Relaxed structures from a DFT study of HBr adsorbed on Mo(110) precovered with 6.2 I per nm²

They can include metastable forms and reference structures, such as a clean host or a free molecule. Learned potentials proposed many of the starting structures, and made any amorphous part.

A slab (BrHI7Mo64), relaxed in rev-vdW-DF2 with the first 32 atoms held:
73
Lattice="10.9074 0 0 -3.6358 10.2836 0 0 0 25" pbc="T T F"
Mo 0 0 6
Mo 2.727 0 6
Mo 5.454 0 6
Mo 8.181 0 6
Mo -0.909 2.571 6
Mo 1.818 2.571 6
Mo 4.545 2.571 6
Mo 7.272 2.571 6
Mo -1.818 5.142 6
Mo 0.909 5.142 6
Mo 3.636 5.142 6
Mo 6.363 5.142 6
Mo -2.727 7.713 6
Mo 0 7.713 6
Mo 2.727 7.713 6
Mo 5.454 7.713 6
Mo 0.909 1.285 8.226
Mo 3.636 1.285 8.226
Mo 6.363 1.285 8.226
Mo 9.089 1.285 8.226
Mo 0 3.856 8.226
Mo 2.727 3.856 8.226
Mo 5.454 3.856 8.226
Mo 8.181 3.856 8.226
Mo -0.909 6.427 8.226
Mo 1.818 6.427 8.226
Mo 4.545 6.427 8.226
Mo 7.272 6.427 8.226
Mo -1.818 8.998 8.226
Mo 0.909 8.998 8.226
Mo 3.636 8.998 8.226
Mo 6.363 8.998 8.226
Mo 3.637 5.15 10.448
Mo -0.015 7.723 10.449
Mo 5.475 7.699 10.42
Mo 2.72 0.002 10.46
Mo 8.167 0.008 10.464
Mo 1.836 2.56 10.453
Mo 4.55 2.571 10.469
Mo 7.254 2.58 10.457
Mo 9.996 2.573 10.473
Mo -1.818 5.148 10.497
Mo 0.904 5.144 10.474
Mo 6.379 5.141 10.465
Mo -2.719 7.702 10.471
Mo 2.719 7.716 10.455
Mo 1.819 10.273 10.456
Mo 7.268 10.278 10.461
Mo 3.681 1.253 12.546
Mo 3.718 8.942 12.532
Mo 9.038 1.333 12.574
Mo 0.07 3.803 12.568
Mo 5.419 3.895 12.557
Mo 4.525 6.405 12.624
Mo 1.752 6.463 12.566
Mo 7.22 6.456 12.643
Mo -1.823 9.006 12.58
Mo 6.383 9.015 12.636
Mo 0.902 1.275 12.741
Mo 2.732 3.868 12.744
Mo 8.187 3.853 12.745
Mo -0.905 6.44 12.748
Mo 0.926 9.005 12.68
Mo 6.374 1.288 12.756
I 10.065 0.375 14.979
I 2.606 2.018 14.971
I 6.429 3.104 14.991
I -0.958 4.547 14.994
I 3.023 5.801 14.971
I 2.603 9.652 14.954
I -0.947 8.35 15.157
Br 6.713 6.748 15.329
H 8.061 7.455 15.636

A slab (BrHI7Mo64), relaxed in rev-vdW-DF2 with the first 32 atoms held:
73
Lattice="10.9074 0 0 -3.6358 10.2836 0 0 0 25" pbc="T T F"
Mo 0 0 6
Mo 2.727 0 6
Mo 5.454 0 6
Mo 8.181 0 6
Mo -0.909 2.571 6
Mo 1.818 2.571 6
Mo 4.545 2.571 6
Mo 7.272 2.571 6
Mo -1.818 5.142 6
Mo 0.909 5.142 6
Mo 3.636 5.142 6
Mo 6.363 5.142 6
Mo -2.727 7.713 6
Mo 0 7.713 6
Mo 2.727 7.713 6
Mo 5.454 7.713 6
Mo 0.909 1.285 8.226
Mo 3.636 1.285 8.226
Mo 6.363 1.285 8.226
Mo 9.089 1.285 8.226
Mo 0 3.856 8.226
Mo 2.727 3.856 8.226
Mo 5.454 3.856 8.226
Mo 8.181 3.856 8.226
Mo -0.909 6.427 8.226
Mo 1.818 6.427 8.226
Mo 4.545 6.427 8.226
Mo 7.272 6.427 8.226
Mo -1.818 8.998 8.226
Mo 0.909 8.998 8.226
Mo 3.636 8.998 8.226
Mo 6.363 8.998 8.226
Mo 0.002 0.015 10.432
Mo 3.635 5.131 10.44
Mo 2.744 7.711 10.427
Mo 8.161 7.714 10.423
Mo -0.898 2.559 10.456
Mo 1.819 2.572 10.469
Mo 4.534 2.583 10.459
Mo 7.272 2.57 10.458
Mo -1.815 5.147 10.482
Mo 0.91 5.147 10.455
Mo 6.372 5.147 10.488
Mo 0.001 7.712 10.478
Mo 5.453 7.712 10.454
Mo -0.91 10.277 10.454
Mo 1.815 10.276 10.485
Mo 4.536 10.279 10.486
Mo 6.429 8.975 12.543
Mo 0.931 1.263 12.559
Mo 6.308 1.344 12.57
Mo 8.233 3.796 12.57
Mo 2.707 3.88 12.564
Mo -1.011 6.478 12.572
Mo 4.477 6.46 12.556
Mo 1.007 8.948 12.583
Mo -1.838 9.014 12.638
Mo 3.627 1.285 12.744
Mo 9.075 1.288 12.723
Mo 0.01 3.855 12.74
Mo 5.469 3.852 12.723
Mo 1.838 6.411 12.65
Mo 7.261 6.405 12.758
Mo 3.646 9.02 12.759
I 0.328 5.76 14.931
I 5.518 7.715 14.867
I -0.372 9.637 14.946
I 7.17 0.557 15.041
I -0.136 1.961 14.997
I 3.778 3.173 14.999
I 7.399 4.579 15.052
H 2.369 7.897 16.094
Br 2.548 7.753 17.52

A slab (BrHI7Mo64), relaxed in rev-vdW-DF2 with the first 32 atoms held:
73
Lattice="10.9074 0 0 -3.6358 10.2836 0 0 0 25" pbc="T T F"
Mo 0 0 6
Mo 2.727 0 6
Mo 5.454 0 6
Mo 8.181 0 6
Mo -0.909 2.571 6
Mo 1.818 2.571 6
Mo 4.545 2.571 6
Mo 7.272 2.571 6
Mo -1.818 5.142 6
Mo 0.909 5.142 6
Mo 3.636 5.142 6
Mo 6.363 5.142 6
Mo -2.727 7.713 6
Mo 0 7.713 6
Mo 2.727 7.713 6
Mo 5.454 7.713 6
Mo 0.909 1.285 8.226
Mo 3.636 1.285 8.226
Mo 6.363 1.285 8.226
Mo 9.089 1.285 8.226
Mo 0 3.856 8.226
Mo 2.727 3.856 8.226
Mo 5.454 3.856 8.226
Mo 8.181 3.856 8.226
Mo -0.909 6.427 8.226
Mo 1.818 6.427 8.226
Mo 4.545 6.427 8.226
Mo 7.272 6.427 8.226
Mo -1.818 8.998 8.226
Mo 0.909 8.998 8.226
Mo 3.636 8.998 8.226
Mo 6.363 8.998 8.226
Mo 8.173 0 10.445
Mo 0.907 5.149 10.445
Mo 2.746 7.7 10.417
Mo 5.44 0.011 10.461
Mo -0.894 2.56 10.456
Mo 1.824 2.57 10.471
Mo 4.532 2.581 10.461
Mo 7.269 2.575 10.472
Mo 3.652 5.143 10.47
Mo 6.364 5.141 10.488
Mo 9.085 5.143 10.472
Mo -0.015 7.722 10.461
Mo 5.458 7.697 10.47
Mo 8.167 7.721 10.461
Mo -3.632 10.279 10.471
Mo -0.896 10.275 10.452
Mo 0.964 1.246 12.547
Mo 0.994 8.938 12.524
Mo 6.318 1.33 12.572
Mo 8.238 3.816 12.57
Mo 2.687 3.897 12.556
Mo 1.801 6.398 12.631
Mo -0.966 6.455 12.572
Mo 4.501 6.459 12.638
Mo 3.657 9.024 12.63
Mo 6.311 9.023 12.556
Mo 9.079 1.275 12.739
Mo 0.007 3.87 12.739
Mo 5.458 3.85 12.745
Mo 7.279 6.426 12.745
Mo 3.65 1.287 12.755
Mo -1.815 8.984 12.755
I 7.359 0.348 14.978
I -0.127 2.018 14.965
I 3.688 3.117 14.997
I 0.306 5.801 14.978
I 7.38 8.339 14.996
I -0.047 9.674 14.957
I 7.242 4.52 15.05
Br 4.07 6.763 15.37
H 5.186 5.974 15.94

A slab (BrHI7Mo64), relaxed in rev-vdW-DF2 with the first 32 atoms held:
73
Lattice="10.9074 0 0 -3.6358 10.2836 0 0 0 25" pbc="T T F"
Mo 0 0 6
Mo 2.727 0 6
Mo 5.454 0 6
Mo 8.181 0 6
Mo -0.909 2.571 6
Mo 1.818 2.571 6
Mo 4.545 2.571 6
Mo 7.272 2.571 6
Mo -1.818 5.142 6
Mo 0.909 5.142 6
Mo 3.636 5.142 6
Mo 6.363 5.142 6
Mo -2.727 7.713 6
Mo 0 7.713 6
Mo 2.727 7.713 6
Mo 5.454 7.713 6
Mo 0.909 1.285 8.226
Mo 3.636 1.285 8.226
Mo 6.363 1.285 8.226
Mo 9.089 1.285 8.226
Mo 0 3.856 8.226
Mo 2.727 3.856 8.226
Mo 5.454 3.856 8.226
Mo 8.181 3.856 8.226
Mo -0.909 6.427 8.226
Mo 1.818 6.427 8.226
Mo 4.545 6.427 8.226
Mo 7.272 6.427 8.226
Mo -1.818 8.998 8.226
Mo 0.909 8.998 8.226
Mo 3.636 8.998 8.226
Mo 6.363 8.998 8.226
Mo 0.005 0.012 10.431
Mo 3.635 5.128 10.438
Mo 2.745 7.713 10.426
Mo 8.162 7.713 10.424
Mo -0.904 2.559 10.459
Mo 1.818 2.571 10.472
Mo 4.539 2.58 10.464
Mo 7.269 2.574 10.453
Mo -1.815 5.149 10.483
Mo 0.91 5.147 10.454
Mo 6.372 5.147 10.488
Mo 0.001 7.713 10.477
Mo 5.453 7.713 10.454
Mo -0.91 10.278 10.454
Mo 1.816 10.278 10.486
Mo 4.533 10.278 10.483
Mo 4.476 6.456 12.55
Mo 6.427 8.978 12.542
Mo 0.933 1.265 12.568
Mo 6.33 1.333 12.585
Mo 8.224 3.804 12.573
Mo 2.704 3.877 12.568
Mo 1.841 6.41 12.641
Mo -1.008 6.476 12.576
Mo 1.003 8.949 12.579
Mo -1.842 9.015 12.636
Mo 3.624 1.281 12.742
Mo 9.083 1.3 12.684
Mo 5.469 3.844 12.714
Mo 0.01 3.857 12.746
Mo 7.26 6.405 12.758
Mo 3.646 9.024 12.762
I 0.366 5.773 14.933
I 5.473 7.721 14.864
I -0.387 9.629 14.942
I -0.184 1.956 14.994
I 3.787 3.168 14.998
I 7.058 0.505 15.101
I 7.414 4.599 15.065
Br 2.484 8.025 17.636
H 2.468 7.051 18.691

A slab (I7Mo64), relaxed in rev-vdW-DF2 with the first 32 atoms held:
71
Lattice="10.9074 0 0 -3.6358 10.2836 0 0 0 25" pbc="T T F"
Mo 0 0 6
Mo 2.727 0 6
Mo 5.454 0 6
Mo 8.181 0 6
Mo -0.909 2.571 6
Mo 1.818 2.571 6
Mo 4.545 2.571 6
Mo 7.272 2.571 6
Mo -1.818 5.142 6
Mo 0.909 5.142 6
Mo 3.636 5.142 6
Mo 6.363 5.142 6
Mo -2.727 7.713 6
Mo 0 7.713 6
Mo 2.727 7.713 6
Mo 5.454 7.713 6
Mo 0.909 1.285 8.226
Mo 3.636 1.285 8.226
Mo 6.363 1.285 8.226
Mo 9.089 1.285 8.226
Mo 0 3.856 8.226
Mo 2.727 3.856 8.226
Mo 5.454 3.856 8.226
Mo 8.181 3.856 8.226
Mo -0.909 6.427 8.226
Mo 1.818 6.427 8.226
Mo 4.545 6.427 8.226
Mo 7.272 6.427 8.226
Mo -1.818 8.998 8.226
Mo 0.909 8.998 8.226
Mo 3.636 8.998 8.226
Mo 6.363 8.998 8.226
Mo 10.895 0.001 10.448
Mo 3.63 5.153 10.448
Mo 5.465 7.705 10.405
Mo 8.168 0.011 10.473
Mo 1.833 2.56 10.452
Mo 4.549 2.574 10.47
Mo 7.258 2.582 10.46
Mo 9.995 2.572 10.476
Mo -1.801 5.129 10.473
Mo 0.906 5.145 10.476
Mo 6.382 5.145 10.468
Mo -0.015 7.721 10.461
Mo 2.713 7.72 10.472
Mo 8.185 7.693 10.468
Mo -0.911 10.279 10.47
Mo 1.829 10.276 10.459
Mo 3.689 1.249 12.546
Mo 3.719 8.939 12.533
Mo 9.04 1.335 12.578
Mo 0.072 3.805 12.567
Mo 5.419 3.903 12.556
Mo 4.559 6.406 12.645
Mo 1.755 6.457 12.576
Mo 7.224 6.463 12.564
Mo -1.873 9.017 12.555
Mo 6.388 8.992 12.644
Mo 0.897 1.275 12.743
Mo 2.734 3.871 12.743
Mo 6.369 1.297 12.756
Mo 8.192 3.862 12.759
Mo -0.912 6.415 12.761
Mo 0.9 8.987 12.755
I 10.085 0.299 14.975
I 2.598 2.019 14.966
I 6.432 3.212 15.012
I -0.939 4.519 15.005
I 3.078 5.82 14.974
I -0.89 8.286 15.011
I 2.634 9.705 14.956
